Relaxed structures from a DFT study of Cl on O's site in amorphous In-Ga-Zn oxide (In:Ga:Zn = 10:1:1)

They can include metastable forms and reference structures, such as a clean host or a free molecule. Learned potentials proposed many of the starting structures, and made any amorphous part.

A periodic cell (ClGa6In60O104Zn6, charge +1), relaxed in r2SCAN:
177
Lattice="13.2396 0 0 0 13.2396 0 0 0 13.2396" pbc="T T T"
In 11.838 10.69 0.013
Zn 8.829 12.044 0.03
O 4.968 7.838 0.414
O 1.044 3.458 0.521
In 8.433 3.601 0.46
In 6.183 9.694 0.456
O 9.418 1.752 0.635
In 0.824 7.942 0.553
O 11.544 12.632 0.601
O 6 1.068 0.75
In 2.124 11.415 0.661
O 7.009 11.779 0.676
O 8.017 5.865 0.91
O 3.459 2.757 1.03
In 6.014 6.036 1.044
O 2.494 6.69 1.088
O 1.58 0.348 1.158
In 11.121 5.605 1.262
In 9.432 8.551 1.312
O 3.918 12.272 1.348
O 6.463 3.776 1.389
O 2.262 9.414 1.473
In 3.178 4.774 1.638
O 0.233 11.056 1.582
O 12.045 1.8 1.774
O 7.499 8.819 1.774
In 12.961 13.088 2.102
O 9.642 4.12 2.219
In 6.927 0.096 2.311
O 5.062 9.988 2.314
In 3.039 1.312 2.445
In 0.183 3.31 2.382
In 3.755 8.12 2.354
O 0.003 7.827 2.541
O 10.698 9.713 2.498
Cl 9.354 12.576 2.508
In 10.008 2.077 2.617
O 10.205 6.945 2.647
O 4.746 5.907 2.723
O 12.252 4.877 3.027
Ga 6.439 3.069 3.109
Ga 4.326 11.578 3.06
O 7.82 1.824 3.208
O 1.831 4.731 3.224
In 0.988 9.743 3.199
In 8.735 5.59 3.395
Zn 6.515 9.027 3.426
O 4.847 2.27 3.502
O 1.374 2.093 3.613
In 11.544 8.213 3.77
O 5.847 12.459 3.886
O 3.362 13.184 3.877
In 0.868 6.467 3.985
In 9.572 10.556 3.979
O 2.829 10.721 3.953
O 7.587 7.137 4.111
O 2.239 8.057 4.085
O 0.166 12.79 4.111
O 4.92 8.172 4.225
O 6.972 4.41 4.315
O 10.85 1.652 4.419
O 7.696 10.023 4.584
In 5.644 6.226 4.685
O 12.81 9.768 4.696
In 4.89 0.942 5.09
In 1.921 3.621 5.063
O 12.242 6.739 5.126
In 12.834 1.258 5.184
In 11.636 4.708 5.21
O 9.579 4.821 5.231
In 1.994 12.297 5.219
O 10.216 8.926 5.336
In 3.468 9.232 5.403
O 10.483 11.761 5.362
O 13.075 3.282 5.578
In 9.813 0.441 5.723
O 1.41 5.524 5.869
In 8.322 8.085 5.866
O 7.844 13.119 5.934
O 4.361 5.105 5.976
In 8.015 3.644 6.054
In 6.964 11.298 6.092
O 3.183 2.445 6.166
O 5.126 10.32 6.314
O 6.21 2.262 6.402
In 11.591 10.348 6.358
O 6.454 7.139 6.506
O 3.791 13.111 6.473
O 0.943 0.295 6.631
O 2.401 10.715 6.659
O 11.583 0.669 6.945
O 9.11 2.11 6.939
Zn 11.656 7.362 6.933
In 2.933 6.218 7.018
O 3.675 8.07 7.188
In 4.716 3.469 7.253
O 7.686 9.649 7.259
O 11.568 5.418 7.473
O 12.662 8.953 7.511
O 9.638 7.428 7.559
In 5.663 8.761 7.709
In 7.357 0.892 7.753
In 2.542 1.053 7.822
In 4.164 11.554 7.809
O 7.802 4.677 7.931
Zn 1.224 9.877 7.866
Zn 6.491 6.082 8.099
O 6.316 12.271 8.089
Ga 12.909 13.177 8.098
O 10.569 10.673 8.353
In 10.622 1.947 8.516
In 9.666 5.503 8.52
In 13.153 4.786 8.633
O 0.12 11.412 8.67
O 3.551 2.594 8.841
O 12.652 2.816 8.779
O 5.06 4.921 8.847
O 1.897 5.577 8.791
In 9.023 9.136 8.772
O 7.009 7.791 9.097
O 8.949 0.52 9.186
O 3.58 12.951 9.235
O 0.999 0.671 9.284
O 4.904 10.092 9.275
O 6.53 2.005 9.365
O 2.053 9.287 9.481
O 11.69 0.401 9.578
O 9.855 3.575 9.572
In 12.145 9.663 9.555
O 12.927 7.734 9.966
In 6.406 11.348 10.047
In 10.21 12.155 9.983
In 4.633 1.215 10.224
In 6.572 3.952 10.176
In 3.164 4.237 10.175
In 1.707 7.385 10.231
O 8.385 10.753 10.201
Ga 13.191 1.912 10.371
O 10.347 8.755 10.408
O 10.007 6.037 10.53
O 12.465 5.121 10.622
In 0.673 12.215 10.676
O 4.17 7.591 10.876
In 6.153 7.576 10.94
In 7.998 1.144 10.994
O 1.484 3.031 10.996
Ga 10.817 4.207 11.041
In 3.425 9.764 11.012
O 4.769 3.253 11.148
O 11.998 11.203 11.078
O 6.262 13.147 11.102
O 6.964 5.677 11.235
O 2.29 5.686 11.475
In 11.652 7.27 11.532
O 11.792 2.655 11.554
Zn 9.048 9.526 11.624
O 2.151 11.31 11.828
O 9.52 13.151 11.824
O 0.246 0.684 11.87
O 7.431 2.911 11.921
O 5.187 10.624 12
O 3.791 0.9 12.143
In 0.55 4.623 12.166
In 8.7 6.328 12.176
O 2.185 8.27 12.154
O 7.568 8.387 12.19
Ga 3.497 6.872 12.613
O 10.097 4.574 12.746
O 12.559 8.875 12.731
In 1.921 1.706 12.757
In 11.223 1.169 12.878
In 5.191 12.671 12.932
In 5.235 2.817 13.132
O 10.26 7.295 13.141
O 4.451 5.196 13.153
O 12.77 6.129 13.225
O 9.718 10.316 13.214

A periodic cell (ClGa6In60O104Zn6, charge +1), relaxed in HSE06:
177
Lattice="13.2396 0 0 0 13.2396 0 0 0 13.2396" pbc="T T T"
Zn 8.824 12.02 0.026
O 0.965 3.392 0.479
In 8.416 3.603 0.455
O 4.961 7.851 0.478
In 6.165 9.7 0.465
In 0.825 7.939 0.571
In 2.101 11.409 0.637
O 11.566 12.639 0.58
O 5.944 1.062 0.746
O 9.399 1.758 0.656
O 6.995 11.786 0.657
O 7.993 5.835 0.832
O 3.432 2.811 1.058
In 6.022 6.056 1.069
O 2.509 6.702 1.116
O 1.593 0.363 1.166
In 11.1 5.589 1.247
In 9.42 8.537 1.306
O 3.899 12.213 1.297
O 6.455 3.761 1.396
O 2.243 9.426 1.478
O 0.234 11.075 1.582
In 3.228 4.817 1.704
O 12.022 1.79 1.786
O 7.493 8.817 1.763
In 12.97 13.103 2.09
O 9.593 4.115 2.22
In 6.939 0.107 2.265
O 5.069 10.004 2.326
In 0.167 3.311 2.354
In 3.753 8.171 2.357
In 3.011 1.368 2.466
O 10.66 9.684 2.51
Cl 9.347 12.556 2.5
In 9.992 2.087 2.629
O 10.2 6.925 2.635
O 0.018 7.831 2.557
O 4.796 5.875 2.757
O 12.2 4.83 2.992
Ga 4.314 11.601 3.025
Ga 6.441 3.077 3.123
O 7.803 1.811 3.194
O 1.804 4.759 3.215
In 0.984 9.766 3.2
In 8.767 5.572 3.445
Zn 6.523 9.046 3.429
O 4.841 2.3 3.538
O 1.363 2.133 3.599
In 11.542 8.202 3.752
O 5.841 12.493 3.82
O 3.366 13.203 3.842
In 0.91 6.512 3.998
In 9.57 10.547 3.986
O 2.831 10.746 3.954
O 7.615 7.117 4.134
O 2.252 8.104 4.083
O 0.19 12.825 4.096
O 4.925 8.171 4.21
O 7 4.397 4.34
O 10.829 1.593 4.408
O 7.704 10.027 4.604
In 5.667 6.24 4.706
O 12.788 9.771 4.671
In 4.954 0.902 5.045
In 1.874 3.638 5.058
O 12.26 6.737 5.103
In 12.811 1.25 5.189
In 11.66 4.722 5.182
O 9.618 4.777 5.231
In 2.016 12.329 5.209
O 10.218 8.904 5.329
In 3.492 9.26 5.395
O 10.457 11.733 5.388
O 13.051 3.276 5.559
In 9.807 0.42 5.738
O 1.443 5.553 5.847
In 8.328 8.082 5.882
O 4.404 5.136 6.018
O 7.839 13.108 5.951
In 8.036 3.637 6.07
In 7.011 11.277 6.144
O 3.1 2.52 6.225
O 5.151 10.337 6.318
In 11.582 10.319 6.345
O 6.199 2.249 6.413
O 3.806 13.157 6.441
O 6.462 7.164 6.51
O 0.945 0.292 6.623
O 2.426 10.741 6.655
O 11.585 0.662 6.939
O 9.106 2.088 6.946
Zn 11.68 7.359 6.927
In 2.943 6.217 7.026
O 3.685 8.069 7.15
In 4.704 3.461 7.242
O 7.703 9.637 7.274
O 11.604 5.437 7.487
O 12.667 8.966 7.511
O 9.646 7.434 7.57
In 5.65 8.768 7.709
In 7.352 0.898 7.763
In 2.534 1.077 7.811
In 4.188 11.594 7.78
O 7.856 4.711 7.883
Zn 1.26 9.897 7.885
Zn 6.51 6.071 8.09
O 6.333 12.272 8.097
Ga 12.915 13.171 8.093
O 10.568 10.671 8.36
In 10.624 1.935 8.524
In 9.699 5.511 8.525
In 13.15 4.764 8.658
O 0.132 11.404 8.684
O 12.655 2.802 8.779
O 5.085 4.89 8.846
O 1.89 5.571 8.785
In 9.035 9.139 8.775
O 3.567 2.589 8.857
O 6.976 7.805 9.083
O 8.939 0.527 9.199
O 3.592 12.982 9.19
O 0.995 0.667 9.271
O 4.897 10.121 9.259
O 6.521 1.996 9.383
O 9.907 3.595 9.542
O 2.097 9.226 9.469
In 12.131 9.666 9.545
O 11.679 0.373 9.552
O 12.923 7.761 10.01
In 6.401 11.341 10.047
In 10.2 12.158 9.985
In 4.618 1.214 10.231
In 6.529 3.927 10.207
In 3.151 4.216 10.171
O 8.374 10.749 10.2
In 1.686 7.372 10.256
Ga 13.192 1.906 10.372
O 10.341 8.754 10.405
O 10.048 6.032 10.537
O 12.493 5.093 10.64
In 0.661 12.213 10.669
O 4.202 7.622 10.943
In 6.172 7.554 10.925
In 7.972 1.127 10.997
O 1.477 3.035 10.994
Ga 10.837 4.194 11.043
In 3.428 9.749 11.008
O 7.014 5.674 11.144
O 11.992 11.193 11.07
O 6.238 13.134 11.097
O 4.748 3.253 11.184
O 11.749 2.596 11.528
O 2.313 5.681 11.467
In 11.651 7.29 11.56
Zn 9.034 9.513 11.623
O 0.266 0.67 11.847
O 2.128 11.281 11.809
O 9.494 13.145 11.823
O 7.437 2.896 11.918
O 5.18 10.614 12.002
O 3.766 0.899 12.136
In 8.712 6.31 12.145
In 0.582 4.642 12.178
O 2.172 8.247 12.165
O 7.566 8.361 12.181
Ga 3.507 6.883 12.64
In 1.902 1.692 12.75
O 10.106 4.554 12.748
O 12.547 8.874 12.783
In 11.181 1.177 12.901
In 5.167 12.667 12.92
O 10.245 7.284 13.141
In 5.204 2.823 13.165
O 4.464 5.227 13.185
O 12.77 6.128 13.229
O 9.724 10.301 13.21
In 11.834 10.7 13.235

A periodic cell (ClGa6In60O104Zn6, charge -1), relaxed in r2SCAN:
177
Lattice="13.2396 0 0 0 13.2396 0 0 0 13.2396" pbc="T T T"
O 9.649 10.302 0.032
In 11.77 10.71 0.091
Zn 8.699 12.022 0.068
O 4.894 7.83 0.436
In 6.112 9.651 0.438
O 1.085 3.499 0.519
In 8.453 3.661 0.468
In 0.811 7.944 0.548
O 6.149 1.031 0.641
O 9.413 1.825 0.611
O 6.888 11.651 0.626
O 11.542 12.688 0.622
In 2.137 11.4 0.686
O 8.018 5.828 0.879
O 1.588 0.297 1.031
O 3.519 2.716 1.029
In 6.024 6.09 1.082
O 2.46 6.651 1.11
In 11.12 5.683 1.252
O 6.476 3.785 1.416
In 9.343 8.622 1.432
O 3.927 12.337 1.434
O 2.279 9.402 1.483
O 0.223 11.067 1.569
O 12.033 1.878 1.735
In 3.153 4.725 1.653
O 7.34 8.567 1.718
In 12.994 13.17 2.055
O 9.694 4.141 2.244
In 3.111 1.147 2.342
O 5.015 9.994 2.328
In 0.171 3.345 2.431
In 3.742 8.08 2.394
Cl 9.128 12.55 2.377
In 6.755 0.236 2.455
O 13.221 7.865 2.521
In 10.001 2.051 2.609
O 4.749 5.924 2.749
O 10.184 6.992 2.678
O 10.552 9.801 2.651
O 12.343 5.064 2.917
Ga 6.518 3.095 3.127
In 0.989 9.743 3.175
Ga 4.276 11.544 3.154
O 5.171 1.853 3.285
O 7.912 1.882 3.26
O 1.506 2.044 3.338
O 1.883 4.678 3.291
In 8.756 5.584 3.421
Zn 6.526 9.091 3.406
In 11.52 8.273 3.779
In 0.829 6.38 3.908
O 3.336 13.144 3.945
O 2.749 10.711 4.011
O 5.843 12.329 3.994
O 0.146 12.813 4.016
O 7.627 7.135 4.124
O 2.22 7.961 4.126
O 4.928 8.226 4.239
O 10.752 1.274 4.324
O 6.953 4.42 4.348
In 9.783 10.843 4.289
O 7.828 10.002 4.522
O 12.801 9.776 4.621
In 5.672 6.293 4.701
O 12.857 3.192 4.939
In 1.797 3.264 5.068
O 12.275 6.799 5.127
In 4.796 0.989 5.151
In 12.652 1.106 5.243
O 9.597 4.779 5.223
In 11.652 4.803 5.215
In 1.84 12.37 5.322
In 3.41 9.235 5.43
O 10.327 8.993 5.487
In 9.772 0.19 5.755
In 8.358 8.182 5.834
O 3.568 2.61 5.859
O 1.284 5.222 5.932
In 6.867 11.281 5.914
In 8.049 3.58 6.047
O 7.773 13.082 5.974
O 4.487 5.276 6.107
O 1.278 1.216 6.163
O 5.084 10.324 6.309
O 6.269 2.265 6.426
In 11.852 10.479 6.357
O 6.513 7.225 6.487
O 13.192 12.061 6.555
O 3.719 13.149 6.552
O 2.435 10.732 6.73
O 9.096 2.02 6.915
In 2.801 6.195 6.886
Zn 11.602 7.476 6.91
O 11.458 0.681 7.001
O 3.64 8.014 7.143
In 4.804 3.544 7.234
O 7.671 9.733 7.231
O 11.559 5.455 7.437
O 9.623 7.462 7.575
O 12.7 8.967 7.562
In 5.642 8.774 7.682
In 7.334 0.874 7.784
In 4.147 11.58 7.843
In 2.479 1.081 7.852
O 7.812 4.697 7.876
Zn 1.252 9.91 7.95
Zn 6.482 6.093 8.026
O 6.245 12.301 8.131
Ga 12.756 12.922 8.146
O 10.604 10.762 8.36
In 10.565 1.938 8.522
In 9.653 5.541 8.512
In 13.146 4.805 8.596
O 3.536 2.64 8.74
O 12.604 2.838 8.724
In 9.033 9.221 8.723
O 1.887 5.592 8.774
O 5.108 4.927 8.893
O 0.197 11.256 9.038
O 0.875 0.599 9.12
O 7.001 7.808 9.056
O 8.907 0.535 9.251
O 4.897 10.072 9.262
O 3.512 12.981 9.284
O 6.51 2.013 9.393
O 2.162 9.166 9.453
O 11.639 0.359 9.595
O 9.836 3.611 9.553
In 12.119 9.668 9.621
O 12.918 7.748 10.029
In 6.381 11.335 10.041
In 3.163 4.241 10.127
In 10.152 12.154 10.071
In 4.621 1.214 10.221
In 6.56 3.958 10.194
In 1.696 7.333 10.23
O 8.363 10.753 10.213
Ga 13.161 1.888 10.279
O 10.305 8.771 10.4
O 10.022 6.064 10.536
O 12.475 5.099 10.589
In 0.62 12.194 10.827
O 1.471 3.009 10.925
O 4.17 7.545 10.917
In 6.147 7.552 10.88
Ga 10.816 4.228 11.022
In 3.407 9.716 11.021
In 7.942 1.143 11.06
O 4.731 3.236 11.147
O 6.23 13.129 11.098
O 7 5.684 11.216
O 11.858 11.227 11.199
O 11.751 2.63 11.491
O 2.297 5.643 11.476
In 11.629 7.309 11.577
Zn 9.03 9.526 11.649
O 0.265 0.736 11.815
O 7.404 2.944 11.945
O 2.147 11.26 11.872
O 9.44 13.143 11.894
O 5.115 10.601 11.979
In 0.539 4.611 12.143
O 3.794 0.877 12.153
In 8.703 6.383 12.179
O 2.162 8.223 12.16
O 7.528 8.386 12.156
Ga 3.485 6.835 12.637
In 1.942 1.752 12.729
O 10.127 4.619 12.739
O 12.539 8.917 12.761
In 11.177 1.2 12.874
In 5.188 12.639 12.938
In 5.283 2.814 13.138
O 4.47 5.186 13.196
O 12.758 6.16 13.163
O 10.22 7.375 13.199

A periodic cell (ClGa6In60O104Zn6, charge -1), relaxed in HSE06:
177
Lattice="13.2396 0 0 0 13.2396 0 0 0 13.2396" pbc="T T T"
O 9.662 10.271 0.025
Zn 8.713 11.998 0.048
In 11.763 10.705 0.073
O 1.056 3.422 0.441
In 8.415 3.66 0.448
In 6.117 9.614 0.399
O 4.882 7.848 0.479
O 6.907 11.546 0.465
O 9.392 1.843 0.648
In 0.813 7.925 0.559
O 11.51 12.676 0.617
O 6.127 0.971 0.721
In 2.109 11.416 0.675
O 7.97 5.795 0.76
O 1.547 0.327 1.059
O 3.511 2.751 1.113
In 6.027 6.119 1.085
O 2.483 6.671 1.118
In 11.088 5.64 1.244
O 6.454 3.759 1.412
In 9.337 8.598 1.416
O 3.876 12.343 1.426
O 2.256 9.424 1.468
O 0.211 11.083 1.565
O 12.016 1.872 1.723
In 3.24 4.779 1.687
O 7.338 8.535 1.704
In 12.942 13.156 2.057
O 9.622 4.173 2.223
In 0.191 3.35 2.317
O 5.023 10.034 2.316
In 3.018 1.179 2.376
In 3.748 8.154 2.378
Cl 9.035 12.574 2.362
O 13.234 7.834 2.531
In 6.737 0.356 2.578
In 9.999 2.111 2.621
O 10.516 9.779 2.646
O 10.195 6.973 2.66
O 4.803 5.895 2.771
O 12.261 4.925 2.934
Ga 4.269 11.586 3.14
Ga 6.522 3.169 3.153
O 1.832 4.732 3.203
In 0.991 9.753 3.162
O 5.183 1.924 3.347
O 7.925 1.958 3.323
O 1.431 2.113 3.406
Zn 6.536 9.133 3.379
In 8.795 5.591 3.486
In 11.515 8.269 3.756
In 0.884 6.458 3.943
O 2.745 10.754 4.004
O 5.819 12.363 3.989
O 0.112 12.859 4.016
O 3.31 13.193 3.958
O 7.67 7.144 4.147
O 2.25 8.051 4.082
O 4.942 8.236 4.207
O 10.786 1.397 4.34
In 9.778 10.858 4.257
O 6.976 4.463 4.383
O 7.829 10.024 4.519
O 12.794 9.759 4.583
In 5.702 6.329 4.717
In 1.825 3.447 5.015
O 12.265 6.785 5.091
In 4.732 1.058 5.165
In 12.709 1.192 5.236
O 9.636 4.725 5.216
In 11.671 4.792 5.176
O 12.968 3.261 5.313
In 1.796 12.346 5.327
In 3.448 9.28 5.41
O 10.326 9.011 5.461
In 9.82 0.209 5.708
O 1.429 5.418 5.811
In 8.367 8.208 5.841
O 3.483 2.668 5.883
In 6.899 11.301 5.917
O 7.828 13.074 5.987
In 8.064 3.57 6.056
O 4.538 5.293 6.143
O 1.281 0.997 6.229
O 5.118 10.355 6.295
In 11.834 10.403 6.346
O 6.256 2.285 6.443
O 6.521 7.258 6.486
O 13.157 11.933 6.569
O 3.819 13.212 6.607
O 2.474 10.765 6.733
O 9.099 2.007 6.914
Zn 11.63 7.434 6.912
O 11.491 0.679 6.957
In 2.883 6.231 6.95
O 3.683 8.059 7.109
In 4.792 3.539 7.246
O 7.692 9.746 7.225
O 11.588 5.465 7.454
O 9.629 7.467 7.57
O 12.706 8.93 7.565
In 5.666 8.808 7.669
In 7.343 0.874 7.774
O 7.858 4.732 7.821
In 4.196 11.609 7.836
In 2.487 1.051 7.882
Zn 6.507 6.086 8.011
Zn 1.274 9.929 7.951
Ga 12.771 12.895 8.099
O 6.283 12.306 8.16
O 10.59 10.73 8.371
In 10.581 1.913 8.498
In 9.676 5.542 8.51
In 13.123 4.757 8.62
O 3.541 2.62 8.75
O 12.616 2.798 8.733
O 1.865 5.561 8.748
In 9.031 9.217 8.724
O 5.105 4.909 8.898
O 6.988 7.825 9.035
O 0.87 0.552 9.122
O 0.194 11.209 9.051
O 4.907 10.091 9.242
O 8.907 0.541 9.251
O 3.53 12.972 9.306
O 6.499 2.002 9.402
O 2.189 9.106 9.431
O 11.633 0.308 9.54
O 9.891 3.61 9.508
In 12.094 9.647 9.601
In 3.139 4.2 10.127
O 12.905 7.755 10.081
In 6.37 11.335 10.065
In 10.144 12.146 10.057
In 4.623 1.193 10.247
In 6.493 3.921 10.238
In 1.666 7.317 10.24
O 8.351 10.751 10.216
Ga 13.151 1.844 10.278
O 10.29 8.754 10.401
O 10.06 6.046 10.531
O 12.49 5.054 10.6
In 6.151 7.519 10.839
In 0.587 12.162 10.813
O 1.466 2.984 10.914
In 7.927 1.123 11.036
Ga 10.826 4.191 11.015
O 4.191 7.567 10.962
In 3.384 9.707 11.009
O 7.054 5.675 11.085
O 6.212 13.126 11.121
O 4.697 3.216 11.19
O 11.841 11.203 11.194
O 2.302 5.632 11.446
O 11.711 2.557 11.47
In 11.618 7.316 11.61
Zn 9.006 9.514 11.643
O 0.279 0.696 11.796
O 2.101 11.237 11.872
O 9.433 13.153 11.88
O 7.365 2.893 11.959
O 5.057 10.59 11.964
In 0.561 4.613 12.131
In 8.71 6.358 12.124
O 7.51 8.351 12.128
O 3.819 0.895 12.209
O 2.139 8.196 12.155
Ga 3.488 6.847 12.644
In 1.924 1.707 12.697
O 10.12 4.577 12.723
O 12.516 8.891 12.826
In 11.117 1.196 12.896
In 5.202 12.597 12.975
In 5.25 2.728 13.183
O 4.478 5.228 13.198
O 12.75 6.122 13.183
O 10.196 7.335 13.195

A periodic cell (Ga6In60O105Zn6), relaxed in r2SCAN:
177
Lattice="13.2396 0 0 0 13.2396 0 0 0 13.2396" pbc="T T T"
O 4.438 5.043 0.194
O 6.334 0.801 0.288
In 8.538 3.644 0.467
In 0.712 8.06 0.477
In 6.199 9.363 0.495
Zn 9.332 12.226 0.494
O 1.256 3.615 0.612
In 2.027 11.498 0.706
O 11.287 12.723 0.653
O 7.998 5.717 0.778
O 4.955 7.655 0.764
O 1.349 0.335 1.082
O 9.22 1.75 1.119
In 11.133 5.78 1.078
In 9.6 8.711 1.212
In 6.006 5.848 1.304
O 2.456 6.675 1.324
O 3.615 2.55 1.423
O 6.623 3.405 1.448
O 12.091 2.007 1.507
O 2.164 9.538 1.47
O 0.081 11.143 1.468
O 3.853 12.325 1.513
In 2.992 4.596 1.753
O 7.726 9.34 1.841
O 8.192 12.327 2.002
In 7.424 0.968 2.231
O 9.803 4.29 2.234
In 12.68 13.074 2.188
O 12.617 5.343 2.412
O 13.027 8.158 2.391
In 3.557 8.276 2.403
O 5.088 9.952 2.377
In 2.73 1.002 2.512
In 0.092 3.461 2.467
O 10.196 7.152 2.496
O 10.438 9.965 2.694
In 10.436 2.366 2.895
O 4.786 4.852 3.048
O 6.855 6.78 3.053
Ga 5.969 3.437 3.218
In 8.678 5.788 3.175
In 0.902 9.871 3.166
Ga 4.414 11.534 3.245
In 8.686 10.822 3.342
O 5.798 1.649 3.409
Zn 6.383 8.738 3.395
O 1.845 4.814 3.539
O 1.329 2.199 3.551
In 0.67 6.564 3.588
O 11.241 0.489 3.672
In 11.376 8.447 3.865
O 0.651 12.837 3.908
O 2.881 10.62 4.033
O 3.458 13.138 4.006
O 8.723 1.795 4.062
O 2.012 8.104 4.058
O 4.684 7.893 4.159
O 11.929 3.257 4.28
O 7.164 4.322 4.361
O 5.847 12.14 4.389
O 7.666 9.456 4.61
O 12.738 9.984 4.601
In 5.639 6.077 4.702
In 12.895 1.206 4.968
O 9.438 6.171 5.047
O 12.333 6.794 4.984
In 4.95 0.753 5.19
In 2.039 3.5 5.186
O 8.812 11.865 5.188
In 9.818 0.366 5.309
In 11.24 5.009 5.365
In 1.909 12.042 5.367
In 3.37 9.009 5.485
In 8.154 3.087 5.772
O 10.511 8.946 5.764
O 3.686 2.421 5.94
In 8.604 7.966 5.925
In 6.951 11.085 5.92
O 6.68 7.123 6.232
O 6.339 1.986 6.339
O 0.929 2.102 6.293
O 4.811 5.03 6.3
O 5.056 10.159 6.35
O 11.462 0.94 6.446
In 11.86 10.503 6.404
O 9.932 3.859 6.59
O 1.556 4.947 6.632
O 13.207 12.169 6.568
O 3.407 13.031 6.612
O 2.403 10.47 6.774
O 8.945 1.419 6.98
Zn 11.702 7.546 6.957
O 3.814 7.818 7.177
O 7.716 9.65 7.341
In 3.23 5.901 7.431
In 4.974 3.242 7.456
O 11.74 5.634 7.459
In 2.326 1.324 7.554
O 12.772 9.045 7.631
Zn 6.413 5.883 7.75
O 9.621 7.354 7.737
In 5.751 8.682 7.652
O 6.253 12.305 7.689
In 4.083 11.438 7.836
In 7.275 0.876 7.971
In 10.81 2.21 7.979
Zn 1.288 9.729 8.121
O 7.577 4.455 8.225
Ga 12.778 12.814 8.235
In 9.618 5.3 8.346
O 10.738 10.86 8.295
In 0.162 4.845 8.406
In 9.295 9.262 8.632
O 3.371 2.564 8.839
O 12.713 2.939 8.758
O 0.899 0.681 8.947
O 4.785 4.951 8.924
O 6.811 7.463 8.908
O 6.067 2.122 9.1
O 1.97 5.717 9.138
O 11.424 0.438 9.17
O 0.396 11.306 9.176
O 5.124 10.176 9.34
O 9.955 3.45 9.448
O 3.445 12.779 9.4
O 2.43 9.238 9.584
O 8.197 0.058 9.663
In 6.686 11.542 9.704
In 12.21 9.808 9.785
O 13.088 7.88 10.003
In 10.058 12.315 10.044
O 8.471 10.639 10.141
In 4.428 1.242 10.223
Ga 13.231 1.918 10.248
In 6.688 3.9 10.157
In 3.217 4.265 10.292
O 9.997 5.911 10.443
In 1.806 7.435 10.417
O 10.401 8.729 10.364
In 1.625 12.438 10.439
O 12.526 5.11 10.543
In 6.248 7.436 10.809
Ga 10.908 4.131 10.887
O 1.484 3.065 11.027
O 5.884 13.025 11.011
In 3.727 9.728 11.134
O 11.6 11.375 11.064
O 4.833 3.216 11.219
O 4.327 7.632 11.231
O 6.936 5.577 11.323
In 11.655 7.178 11.301
O 11.866 2.551 11.517
O 0.525 0.589 11.568
In 7.622 0.873 11.632
Zn 9.078 9.496 11.596
O 2.415 5.675 11.711
O 7.582 2.906 11.873
O 9.478 0.073 12.049
O 2.683 11.442 11.979
In 8.729 6.258 12.089
O 3.672 1.022 12.238
In 0.578 4.688 12.157
O 7.563 8.323 12.194
O 2.275 8.281 12.325
O 5.325 10.572 12.347
O 12.586 9.05 12.498
O 10.235 4.469 12.687
In 1.773 1.773 12.804
Ga 3.515 6.809 12.843
In 4.838 12.576 12.877
In 11.02 1.355 12.971
O 12.816 6.314 12.999
O 10.259 7.336 12.994
In 11.862 10.853 13.055
In 5.16 2.712 13.224
O 9.741 10.386 13.158
